Relaxed surfaces of Hf2ZrN (P63/mmc)

Miller indices refer to the conventional cell with roughly a = 3.2 Å, c = 15.5 Å. A slab's termination, or an adsorbate's site, needn't be the most stable one. Unless it was free, the lattice is the bulk crystal's, which may come from another functional.

A (0001) slab (4 Hf, 2 N and 2 Zr atoms), relaxed in r2SCAN with the first 3 atoms held:
8
Lattice="3.2066 0 0 -1.6033 2.777 0 0 0 28.0815" pbc="T T F"
Zr 0 1.851 12.72
Hf 1.603 0.926 15.361
N 0 0 16.651
Hf 0 1.851 7.526
N 0 0 8.77
Hf 1.603 0.926 10.046
Hf 0 1.851 17.962
Zr 1.603 0.926 20.517

A (10-12) slab (16 Hf, 8 N and 8 Zr atoms), relaxed in r2SCAN:
32
Lattice="3.2066 0 0 0 16.6744 0 0 0 25.4603" pbc="T T F"
Hf 0 12.928 7.676
Zr 0 9.953 8.343
Hf 1.603 7.059 8.516
N 1.603 13.87 8.737
N 0 5.608 8.785
Zr 0 1.36 9.324
Hf 1.603 4.108 9.311
Hf 1.603 12.005 10.143
Hf 0 14.763 10.059
Zr 1.603 9.031 10.804
Hf 0 6.225 11.064
N 1.603 4.66 11.412
N 0 12.979 11.436
Zr 1.603 0.371 11.736
Hf 0 3.122 11.844
Hf 1.603 13.901 12.699
Hf 0 11.123 12.761
Hf 1.603 5.228 13.616
Zr 0 7.978 13.724
N 0 3.689 14.049
N 1.603 12.044 14.025
Hf 1.603 2.124 14.396
Zr 0 15.993 14.656
Hf 0 13.018 15.318
Hf 1.603 10.261 15.401
Hf 0 4.241 16.15
Zr 1.603 6.989 16.136
N 1.603 2.742 16.675
N 0 11.154 16.723
Hf 0 1.291 16.944
Zr 1.603 15.071 17.117
Hf 1.603 12.096 17.784

A (10-10) slab (16 Hf, 8 N and 8 Zr atoms), relaxed in r2SCAN:
32
Lattice="3.2066 0 0 0 15.7222 0 0 0 27.0338" pbc="T T F"
Zr 1.603 11.792 7.537
Hf 0 9.18 8.548
Hf 0 14.403 8.548
N 1.603 7.891 9.304
N 1.603 15.692 9.304
Zr 0 11.792 10.073
Hf 0 1.176 10.297
Hf 0 6.685 10.297
Zr 1.603 3.931 11.298
Hf 1.603 9.22 11.251
Hf 1.603 14.363 11.251
N 0 7.874 12.12
N 0 15.709 12.12
Hf 1.603 1.297 13.032
Hf 1.603 6.565 13.032
Zr 1.603 11.792 13.11
Zr 0 3.931 13.924
Hf 0 9.158 14.001
Hf 0 14.426 14.001
N 1.603 0.013 14.914
N 1.603 7.848 14.914
Zr 0 11.792 15.736
Hf 0 1.359 15.783
Hf 0 6.502 15.783
Hf 1.603 9.037 16.737
Hf 1.603 14.546 16.737
Zr 1.603 3.931 16.961
N 0 0.03 17.73
N 0 7.831 17.73
Hf 1.603 1.319 18.486
Hf 1.603 6.542 18.486
Zr 0 3.931 19.497

A (10-11) slab (16 Hf, 8 N and 8 Zr atoms), relaxed in r2SCAN with the first 13 atoms held:
32
Lattice="3.2066 0 0 1.6033 15.9656 0 0 0 26.8469" pbc="T T F"
N 3.207 14.516 11.371
Zr 1.603 10.485 11.599
Hf 3.207 7.723 12.051
Hf 1.603 15.626 12.507
N 1.603 6.292 12.738
Hf 3.207 12.924 12.969
Hf 3.207 4.861 13.425
Zr 1.603 2.1 13.877
N 1.603 14.033 14.105
Zr 3.207 10.002 14.333
Hf 1.603 7.24 14.785
Hf 3.207 15.143 15.241
N 3.207 5.809 15.473
Hf 3.207 13.833 7.704
N 1.603 14.985 8.564
Zr 3.207 10.976 8.965
Hf 1.603 8.188 9.431
Hf 1.603 0.041 9.774
N 3.207 6.771 9.928
Hf 1.603 13.338 10.266
Hf 1.603 5.423 10.718
Zr 3.207 2.534 11.278
Hf 1.603 12.5 15.735
Hf 1.603 4.308 16.103
Zr 3.207 1.556 16.836
Zr 1.603 9.405 16.924
N 3.207 13.568 16.902
Hf 3.207 6.683 17.455
Hf 1.603 14.687 17.882
N 1.603 5.298 18.233
Hf 3.207 3.904 18.762
Zr 1.603 1.15 19.333

A (10-13) slab (40 Hf, 20 N and 20 Zr atoms), relaxed in r2SCAN:
80
Lattice="6.4133 0 0 1.6033 17.7931 0 0 0 27.2691" pbc="T T F"
N 1.601 17.77 7.809
Zr 1.635 4.024 8.609
Zr 4.771 4.026 8.612
Hf 1.603 15.876 8.593
N 1.599 8.316 8.728
N 4.814 8.314 8.728
Hf 3.207 9.794 8.676
Hf 6.413 9.781 8.657
Hf 4.809 15.824 8.663
Hf 1.581 0.713 8.879
Hf 4.829 0.715 8.881
Zr 1.611 12.716 8.894
Zr 4.804 12.746 8.895
Hf 6.413 6.745 9.034
Hf 3.205 6.764 9.035
N 3.176 16.508 9.974
N 6.443 16.512 9.974
Zr 6.409 2.666 10.804
Zr 3.203 2.688 10.906
Hf 3.209 14.486 10.984
Hf 6.41 14.484 10.979
Hf 1.6 8.588 11.065
Hf 4.812 8.586 11.066
N 3.207 6.979 11.207
N 6.412 6.968 11.199
Zr 3.211 11.413 11.209
Zr 6.41 11.416 11.174
Hf 1.609 5.391 11.387
Hf 4.804 5.39 11.387
Hf 1.603 17.235 11.406
Hf 4.81 17.216 11.368
N 1.603 15.208 12.433
N 4.81 15.21 12.429
Zr 1.636 1.313 13.429
Zr 4.775 1.314 13.427
Hf 6.413 7.208 13.441
Hf 1.599 13.18 13.422
Hf 4.815 13.171 13.425
Hf 3.207 7.222 13.454
N 1.603 5.646 13.635
N 4.81 5.646 13.635
Hf 3.207 4.084 13.828
Hf 6.413 4.07 13.816
Zr 1.571 9.979 13.84
Zr 4.845 9.978 13.842
Hf 3.211 15.904 13.847
Hf 6.408 15.914 13.844
N 3.207 13.877 14.837
N 6.413 13.875 14.84
Hf 1.598 5.901 15.882
Hf 4.816 5.902 15.882
Hf 3.207 11.85 15.864
Hf 6.414 11.869 15.902
N 3.207 4.324 16.07
N 6.413 4.313 16.062
Zr 1.599 17.672 16.06
Zr 4.813 17.669 16.095
Hf 1.606 2.704 16.204
Hf 4.808 2.705 16.203
Hf 1.601 14.599 16.285
Hf 4.813 14.601 16.29
Zr 6.417 8.604 16.364
Zr 3.211 8.626 16.466
N 1.634 12.577 17.295
N 4.78 12.573 17.295
Hf 3.207 4.547 18.235
Hf 6.414 4.528 18.234
Hf 1.626 10.579 18.39
Hf 4.791 10.577 18.388
Zr 6.42 16.339 18.374
Zr 3.199 16.368 18.375
N 1.607 2.976 18.541
N 4.806 2.978 18.541
Hf 3.207 1.511 18.612
Hf 6.413 1.497 18.593
Hf 6.415 13.261 18.606
Zr 1.571 7.268 18.66
Zr 4.849 7.266 18.657
Hf 3.207 13.209 18.676
N 3.209 11.314 19.46

A (20-23) slab (32 Hf, 16 N and 16 Zr atoms), relaxed in r2SCAN with the first 31 atoms held:
64
Lattice="3.2066 0 0 1.6033 32.5294 0 0 0 27.0747" pbc="T T F"
Hf 1.603 4.693 11.532
Hf 3.207 15.496 11.521
Zr 1.603 26.359 11.527
N 3.207 30.396 11.638
Hf 3.207 23.569 11.745
Zr 3.207 1.903 11.75
Hf 1.603 12.766 11.756
N 1.603 22.086 12.31
Zr 1.603 9.739 12.869
Hf 3.207 20.602 12.874
Hf 1.603 31.405 12.864
N 3.207 13.775 12.981
Hf 3.207 6.949 13.087
Zr 1.603 17.812 13.093
Hf 3.207 28.675 13.098
N 1.603 5.465 13.652
Hf 3.207 3.981 14.216
Hf 1.603 14.785 14.206
Zr 3.207 25.648 14.211
N 1.603 29.684 14.323
Zr 1.603 1.192 14.435
Hf 3.207 12.054 14.44
Hf 1.603 22.858 14.43
N 3.207 21.374 14.994
Hf 3.207 30.694 15.548
Zr 3.207 9.028 15.553
Hf 1.603 19.89 15.558
N 1.603 13.064 15.665
Hf 1.603 6.238 15.772
Zr 3.207 17.101 15.777
Hf 1.603 27.963 15.782
Zr 1.603 11.19 7.515
Hf 3.207 8.387 7.857
Hf 3.207 29.994 7.928
N 1.603 6.95 8.266
Hf 3.207 5.504 8.919
N 1.603 31.047 8.893
Zr 3.207 27.069 8.955
Zr 1.603 2.731 9.223
Hf 3.207 13.487 9.181
Hf 1.603 24.229 9.174
N 3.207 22.796 9.557
Zr 3.207 10.564 9.97
Hf 3.207 32.043 10.142
Hf 1.603 21.35 10.24
N 1.603 14.505 10.257
Hf 1.603 7.751 10.473
Hf 1.603 29.317 10.453
Zr 3.207 18.623 10.553
N 3.207 6.206 10.966
N 3.207 4.756 16.414
Zr 1.603 24.835 16.746
Hf 1.603 3.317 16.777
Hf 3.207 14.148 16.866
Zr 3.207 0.439 17.004
Hf 3.207 22.109 17.064
N 3.207 28.957 17.07
Hf 1.603 11.463 17.159
N 1.603 20.667 17.746
Hf 1.603 29.995 18.038
Hf 3.207 19.232 18.132
N 3.207 12.383 18.444
Zr 1.603 16.407 18.358
Hf 1.603 13.465 19.385

A (20-21) slab (32 Hf, 16 N and 16 Zr atoms), relaxed in r2SCAN with the first 28 atoms held:
64
Lattice="3.2066 0 0 1.6033 31.5668 0 0 0 27.9075" pbc="T T F"
Hf 1.603 29.63 11.649
Zr 1.603 11.176 11.878
N 3.207 23.003 11.993
Zr 3.207 3.264 12.109
Hf 1.603 16.376 12.337
Hf 3.207 8.464 12.568
N 3.207 30.834 12.685
Hf 1.603 21.637 12.802
Hf 3.207 13.725 13.033
Zr 1.603 26.837 13.261
N 1.603 7.098 13.377
Zr 3.207 18.925 13.492
Hf 3.207 0.471 13.721
Hf 3.207 24.125 13.951
N 1.603 14.928 14.068
Hf 3.207 5.731 14.185
Hf 3.207 29.386 14.416
Zr 3.207 10.932 14.644
N 1.603 22.759 14.76
Zr 1.603 3.02 14.875
Hf 3.207 16.132 15.104
Hf 1.603 8.22 15.334
N 1.603 30.59 15.451
Hf 3.207 21.393 15.568
Hf 1.603 13.481 15.799
Zr 3.207 26.593 16.028
N 3.207 6.853 16.143
Zr 1.603 18.681 16.258
Hf 3.207 14.194 7.716
Zr 1.603 27.334 7.748
N 1.603 15.412 8.471
Hf 3.207 24.636 8.543
Hf 3.207 29.872 8.97
Zr 3.207 11.455 9.213
N 1.603 23.282 9.184
Hf 3.207 16.535 9.595
N 1.603 31.091 9.829
Hf 1.603 8.717 9.913
Hf 3.207 21.998 10.074
Hf 1.603 13.916 10.306
Zr 3.207 27.127 10.273
N 3.207 7.355 10.522
Hf 1.603 0.626 10.949
Zr 1.603 19.153 10.864
Hf 1.603 24.439 11.233
N 3.207 15.185 11.322
Hf 1.603 6.071 11.423
Hf 1.603 0.297 16.45
Hf 1.603 23.775 16.718
Hf 1.603 5.418 16.902
N 3.207 14.688 16.872
Hf 1.603 29.263 17.179
Zr 1.603 10.557 17.281
N 3.207 22.489 17.618
Hf 1.603 15.895 17.734
Zr 3.207 2.77 17.875
Hf 3.207 7.905 18.041
Hf 1.603 21.121 18.225
N 3.207 30.382 18.278
Zr 3.207 18.431 18.828
N 1.603 6.592 18.939
Hf 3.207 0.033 19.142
Hf 3.207 5.257 19.595
Zr 1.603 2.559 20.404

A (10-16) slab (24 Hf, 12 N and 12 Zr atoms), relaxed in r2SCAN:
48
Lattice="3.2066 0 0 0 22.9089 0 0 0 25.1941" pbc="T T F"
Hf 1.603 0.011 7.668
Hf 1.603 7.788 7.696
Zr 1.603 15.627 7.691
N 0 9.362 7.764
Hf 1.603 10.812 8.127
N 1.603 20.903 8.102
Zr 1.603 3.44 8.165
Hf 1.603 18.803 8.323
Zr 0 13.537 9.341
Hf 0 5.784 9.458
Hf 0 21.171 9.58
N 1.603 7.38 9.774
N 0 18.917 9.804
Zr 0 1.444 9.913
Hf 0 8.967 10.076
Hf 0 16.685 10.093
Zr 1.603 11.511 11.166
Hf 1.603 3.821 11.328
Hf 1.603 19.1 11.436
N 0 5.368 11.656
N 1.603 16.862 11.699
Hf 1.603 6.932 11.935
Hf 1.603 14.634 11.909
Zr 1.603 22.27 12.052
Zr 0 9.409 13.142
Hf 0 1.838 13.259
Hf 0 17.046 13.285
N 1.603 3.402 13.538
N 0 14.817 13.495
Hf 0 12.579 13.759
Hf 0 4.949 13.866
Zr 0 20.168 14.028
Hf 1.603 14.995 15.101
Hf 1.603 22.712 15.118
Zr 1.603 7.326 15.281
N 0 1.39 15.42
N 1.603 12.763 15.39
Hf 1.603 10.508 15.614
Hf 1.603 2.987 15.736
Zr 1.603 18.142 15.853
Hf 0 12.876 16.871
Zr 0 5.33 17.029
N 0 10.776 17.092
Hf 0 20.867 17.067
N 1.603 22.317 17.43
Hf 0 0.983 17.499
Hf 0 8.76 17.527
Zr 0 16.053 17.504

A (21-30) slab (40 Hf, 20 N and 20 Zr atoms), relaxed in r2SCAN:
80
Lattice="8.484 0 0 0 15.7222 0 0 0 25.8461" pbc="T T F"
Zr 1.798 11.792 7.688
Hf 3.757 9.126 8.045
Hf 3.757 14.458 8.045
N 5.308 0.111 8.338
N 5.308 7.751 8.338
Hf 7.098 1.184 8.55
Hf 7.098 6.677 8.55
Zr 7.272 11.792 8.571
Hf 0.715 9.161 8.94
Hf 0.715 14.422 8.94
Zr 0.768 3.931 9.039
N 2.51 7.962 9.299
N 2.51 15.621 9.299
Zr 4.317 11.792 9.613
Hf 4.199 1.309 9.727
Hf 4.199 6.553 9.727
Zr 6.287 3.931 9.857
Hf 6.059 9.179 9.955
Hf 6.059 14.404 9.955
N 7.873 0.001 10.219
N 7.873 7.861 10.219
Hf 1.211 1.239 10.609
Hf 1.211 6.622 10.609
Zr 1.086 11.792 10.58
Zr 2.827 3.931 11.131
Hf 3.034 9.26 11.078
Hf 3.034 14.324 11.078
N 4.823 0.001 11.348
N 4.823 7.86 11.348
Zr 6.58 11.792 11.608
Hf 6.672 1.281 11.669
Hf 6.672 6.58 11.669
Hf 8.463 9.135 12.036
Hf 8.463 14.448 12.036
Zr 8.392 3.931 12.065
N 1.811 7.886 12.383
N 1.811 15.697 12.383
Hf 3.607 1.262 12.767
Zr 5.377 3.931 12.786
Hf 3.607 6.599 12.767
Hf 5.482 9.123 13.079
Zr 3.713 11.792 13.061
Hf 5.482 14.461 13.079
N 7.279 0.025 13.463
N 7.279 7.836 13.463
Hf 0.627 1.274 13.81
Hf 0.627 6.587 13.81
Zr 0.698 11.792 13.781
Zr 2.51 3.931 14.238
Hf 2.418 9.142 14.177
Hf 2.418 14.441 14.177
N 4.267 -0.001 14.498
N 4.267 7.863 14.498
Zr 6.263 11.792 14.716
Hf 6.056 1.398 14.768
Hf 6.056 6.463 14.768
Hf 7.879 9.1 15.237
Hf 7.879 14.483 15.237
Zr 8.004 3.931 15.266
N 1.217 -0.001 15.627
N 1.217 7.862 15.627
Hf 3.031 1.318 15.891
Hf 3.031 6.543 15.891
Zr 2.803 11.792 15.989
Hf 4.891 9.17 16.119
Hf 4.891 14.414 16.119
Zr 4.773 3.931 16.234
N 6.58 0.101 16.547
N 6.58 7.76 16.547
Zr 8.322 11.792 16.807
Hf 8.375 1.3 16.906
Hf 8.375 6.561 16.906
Zr 1.818 3.931 17.275
Hf 1.992 9.045 17.296
Hf 1.992 14.538 17.296
N 3.782 7.972 17.508
N 3.782 15.612 17.508
Hf 5.333 1.265 17.801
Hf 5.333 6.596 17.801
Zr 7.292 3.931 18.158
